Relaxed structures: Fm-3m Mg2Sn(111) on F-43m InP(110)

5 cells of Mg2Sn(111) on 4 of InP(110), with [1-21] along [1-10]; the film is strained by +0.9% and −1.2% in the plane and +0.2% along its normal. The learned potential PET-MAD placed the film on the substrate, for up to three pairs of terminations. DFT then relaxed up to 6 Å on each side of the interface, with the rest of the substrate held and the rest of the film rigid, and the same atoms of each slab alone.

The interface (44 In, 60 Mg, 44 P and 30 Sn atoms), relaxed in r2SCAN+rVV10:
178
Lattice="-8.3241 0 0 -4.162 -11.772 0 0 0 57.6" pbc="T T F"
P -10.407 -7.537 6.591
P -6.245 -7.537 6.591
P -6.245 -1.651 6.591
P -2.083 -1.651 6.591
In -8.327 -6.304 7.252
In -4.165 -6.304 7.252
In -8.327 -0.418 7.252
In -4.165 -0.418 7.252
In -10.403 -8.842 8.812
In -6.241 -8.842 8.812
In -6.24 -2.956 8.812
In -2.079 -2.956 8.812
P -8.322 -10.306 8.911
P -4.16 -10.306 8.911
P -8.322 -4.42 8.911
P -4.16 -4.42 8.911
P -10.404 -7.389 10.945
P -6.242 -7.389 10.945
P -6.242 -1.503 10.945
P -2.08 -1.503 10.945
In -8.322 -5.907 11.005
In -4.16 -5.907 11.005
In -8.322 -0.021 11.005
In -4.16 -0.021 11.005
P -8.324 -10.3 13.051
P -4.162 -10.3 13.051
In -10.405 -8.829 13.051
In -6.243 -8.829 13.051
P -8.324 -4.415 13.051
P -4.162 -4.415 13.051
In -6.243 -2.943 13.051
In -2.081 -2.943 13.051
P -10.405 -7.358 15.132
P -6.243 -7.358 15.132
In -8.324 -5.886 15.132
In -4.162 -5.886 15.132
P -6.243 -1.472 15.132
P -2.081 -1.472 15.132
In -4.162 0 15.132
In 0 0 15.132
P -8.324 -10.3 17.213
P -4.162 -10.3 17.213
In -10.405 -8.829 17.213
In -6.243 -8.829 17.213
P -8.324 -4.415 17.213
P -4.162 -4.415 17.213
In -6.243 -2.943 17.213
In -2.081 -2.943 17.213
P -10.405 -7.358 19.294
P -6.243 -7.358 19.294
In -8.324 -5.886 19.294
In -4.162 -5.886 19.294
P -6.243 -1.472 19.294
P -2.081 -1.472 19.294
In -4.162 0 19.294
In 0 0 19.294
P -8.324 -10.3 21.375
P -4.162 -10.3 21.375
In -10.405 -8.829 21.375
In -6.243 -8.829 21.375
P -8.324 -4.415 21.375
P -4.162 -4.415 21.375
In -6.243 -2.943 21.375
In -2.081 -2.943 21.375
P -6.258 -7.325 23.417
In -4.157 -5.909 23.42
P -6.249 -1.458 23.449
P -2.077 -1.476 23.44
In -4.172 -11.756 23.494
P -10.402 -7.372 23.457
In -8.34 -5.859 23.492
In -4.153 -0.004 23.471
In -10.419 -8.918 25.493
In -6.248 -8.77 25.484
P -4.194 -4.412 25.487
In -6.251 -2.906 25.545
In -2.103 -2.948 25.511
P -8.283 -10.289 25.556
P -4.22 -10.313 25.616
P -8.316 -4.399 25.604
In -4.158 -6.148 27.297
P -10.373 -7.433 27.532
P -2.152 -1.615 27.624
P -6.226 -1.435 27.588
In -8.294 -11.738 27.669
P -6.261 -7.514 27.73
In -8.333 -5.939 27.664
In -0.076 -0.161 27.677
Mg -5.871 -9.633 29.445
Mg -1.779 -3.022 29.726
Mg -10.153 -7.993 29.93
Mg -5.83 -5.679 29.99
Mg -5.95 -1.04 30.028
Sn -8.57 -10.327 30.487
Sn -8.656 -5.496 30.63
Sn -0.375 -0.654 30.748
Sn -4.461 -3.297 30.785
Sn -4.429 -7.889 31.058
Mg -7.23 -7.939 31.747
Mg -7.257 -3.21 31.705
Mg -3.081 -0.833 31.712
Mg -11.385 -10.248 31.769
Mg -3.046 -5.529 31.769
Mg -8.571 -10.297 33.656
Mg -8.585 -5.542 33.697
Mg -4.426 -3.235 33.677
Mg -8.594 -0.792 33.706
Mg -4.411 -7.907 33.826
Sn -11.346 -10.263 34.681
Sn -7.184 -7.909 34.681
Sn -3.022 -5.555 34.681
Sn -7.184 -3.2 34.681
Sn -3.022 -0.846 34.681
Mg -5.792 -10.263 35.656
Mg -9.954 -7.908 35.656
Mg -5.792 -5.554 35.656
Mg -1.63 -3.2 35.656
Mg -5.792 -0.845 35.656
Mg -11.353 -10.263 37.601
Mg -7.191 -7.908 37.601
Mg -3.029 -5.554 37.601
Mg -7.191 -3.199 37.601
Mg -3.029 -0.845 37.601
Sn -5.797 -10.263 38.579
Sn -9.959 -7.909 38.579
Sn -5.797 -5.555 38.579
Sn -1.635 -3.2 38.579
Sn -5.797 -0.846 38.579
Mg -8.567 -10.263 39.554
Mg -4.405 -7.908 39.554
Mg -8.567 -5.554 39.554
Mg -4.405 -3.2 39.554
Mg -8.567 -0.845 39.554
Mg -5.803 -10.263 41.499
Mg -9.965 -7.908 41.499
Mg -5.803 -5.554 41.499
Mg -1.641 -3.199 41.499
Mg -5.803 -0.845 41.499
Sn -8.571 -10.263 42.477
Sn -4.409 -7.909 42.477
Sn -8.571 -5.555 42.477
Sn -4.409 -3.2 42.477
Sn -8.571 -0.846 42.477
Mg -11.341 -10.263 43.452
Mg -7.179 -7.908 43.452
Mg -3.017 -5.554 43.452
Mg -7.179 -3.2 43.452
Mg -3.017 -0.845 43.452
Mg -8.578 -10.263 45.397
Mg -4.416 -7.908 45.397
Mg -8.578 -5.554 45.397
Mg -4.416 -3.199 45.397
Mg -8.578 -0.845 45.397
Sn -11.346 -10.263 46.375
Sn -7.184 -7.909 46.375
Sn -3.022 -5.555 46.375
Sn -7.184 -3.2 46.375
Sn -3.022 -0.846 46.375
Mg -5.786 -10.264 47.38
Mg -9.948 -7.909 47.38
Mg -5.786 -5.555 47.38
Mg -1.624 -3.201 47.38
Mg -5.786 -0.846 47.38
Mg -11.345 -10.266 49.264
Mg -7.183 -7.911 49.264
Mg -3.021 -5.557 49.264
Mg -7.183 -3.203 49.264
Mg -3.02 -0.848 49.264
Sn -5.796 -10.267 50.354
Sn -9.958 -7.913 50.354
Sn -5.796 -5.558 50.354
Sn -1.634 -3.204 50.354
Sn -5.796 -0.849 50.354
Mg -8.561 -10.265 51.007
Mg -4.399 -7.911 51.007
Mg -8.561 -5.557 51.007
Mg -4.399 -3.202 51.007
Mg -8.561 -0.848 51.007

The strained slab of Fm-3m Mg2Sn(111) alone (60 Mg and 30 Sn atoms), relaxed in r2SCAN+rVV10:
90
Lattice="-8.3241 0 0 -4.162 -11.772 0 0 0 34.56" pbc="T T F"
Mg -5.822 -10.265 6.798
Mg -9.983 -7.912 6.802
Mg -5.821 -5.559 6.8
Mg -1.661 -3.203 6.8
Mg -5.822 -0.848 6.802
Sn -8.586 -10.267 7.46
Sn -4.426 -7.913 7.462
Sn -8.588 -5.561 7.46
Sn -4.428 -3.204 7.46
Sn -8.59 -0.851 7.46
Mg -11.359 -10.27 8.545
Mg -7.196 -7.915 8.545
Mg -3.034 -5.559 8.545
Mg -7.197 -3.206 8.544
Mg -3.034 -0.851 8.545
Mg -8.59 -10.267 10.425
Mg -4.428 -7.912 10.426
Mg -8.59 -5.557 10.426
Mg -4.428 -3.203 10.426
Mg -8.59 -0.849 10.426
Sn -11.357 -10.266 11.436
Sn -7.195 -7.911 11.436
Sn -3.033 -5.557 11.436
Sn -7.195 -3.203 11.436
Sn -3.033 -0.848 11.436
Mg -5.803 -10.265 12.411
Mg -9.965 -7.911 12.411
Mg -5.803 -5.556 12.411
Mg -1.641 -3.202 12.411
Mg -5.803 -0.848 12.411
Mg -11.364 -10.265 14.356
Mg -7.202 -7.911 14.356
Mg -3.039 -5.556 14.356
Mg -7.202 -3.202 14.356
Mg -3.039 -0.847 14.356
Sn -5.808 -10.266 15.334
Sn -9.97 -7.911 15.334
Sn -5.808 -5.557 15.334
Sn -1.645 -3.203 15.334
Sn -5.807 -0.848 15.334
Mg -8.578 -10.265 16.309
Mg -4.416 -7.911 16.309
Mg -8.578 -5.556 16.309
Mg -4.416 -3.202 16.309
Mg -8.578 -0.848 16.309
Mg -5.814 -10.265 18.254
Mg -9.976 -7.911 18.254
Mg -5.814 -5.556 18.254
Mg -1.652 -3.202 18.254
Mg -5.814 -0.847 18.254
Sn -8.582 -10.266 19.232
Sn -4.42 -7.911 19.232
Sn -8.582 -5.557 19.232
Sn -4.42 -3.203 19.232
Sn -8.582 -0.848 19.232
Mg -11.352 -10.265 20.207
Mg -7.19 -7.911 20.207
Mg -3.028 -5.556 20.207
Mg -7.19 -3.202 20.207
Mg -3.028 -0.848 20.207
Mg -8.589 -10.265 22.152
Mg -4.427 -7.911 22.152
Mg -8.589 -5.556 22.152
Mg -4.427 -3.202 22.152
Mg -8.589 -0.847 22.152
Sn -11.357 -10.266 23.13
Sn -7.195 -7.911 23.13
Sn -3.033 -5.557 23.13
Sn -7.195 -3.203 23.13
Sn -3.033 -0.848 23.13
Mg -5.797 -10.266 24.135
Mg -9.959 -7.912 24.135
Mg -5.797 -5.557 24.135
Mg -1.635 -3.203 24.135
Mg -5.797 -0.849 24.135
Mg -11.355 -10.268 26.019
Mg -7.193 -7.914 26.019
Mg -3.031 -5.559 26.019
Mg -7.193 -3.205 26.019
Mg -3.031 -0.851 26.019
Sn -5.807 -10.269 27.109
Sn -9.969 -7.915 27.109
Sn -5.807 -5.561 27.109
Sn -1.645 -3.206 27.109
Sn -5.807 -0.852 27.109
Mg -8.572 -10.268 27.762
Mg -4.41 -7.913 27.762
Mg -8.572 -5.559 27.762
Mg -4.41 -3.205 27.762
Mg -8.572 -0.85 27.762
